Relaxed surfaces of AcOF (R-3m)

Miller indices refer to the conventional cell with roughly a = 4.2 Å, c = 21.0 Å. A slab's termination, or an adsorbate's site, needn't be the most stable one. Unless it was free, the lattice is the bulk crystal's, which may come from another functional.

A (0001) slab (4 Ac, 4 F and 4 O atoms), relaxed in r2SCAN:
12
Lattice="4.1978 0 0 -2.0989 3.6354 0 0 0 28.2031" pbc="T T F"
F 0 0 7.989
Ac 2.099 1.212 9.044
O 0 2.424 9.724
O 2.099 1.212 11.509
Ac 0 2.424 12.189
F 0 0 13.311
F 0 2.424 14.892
Ac 0 0 16.014
O 2.099 1.212 16.694
O 0 0 18.479
Ac 2.099 1.212 19.16
F 0 2.424 20.214
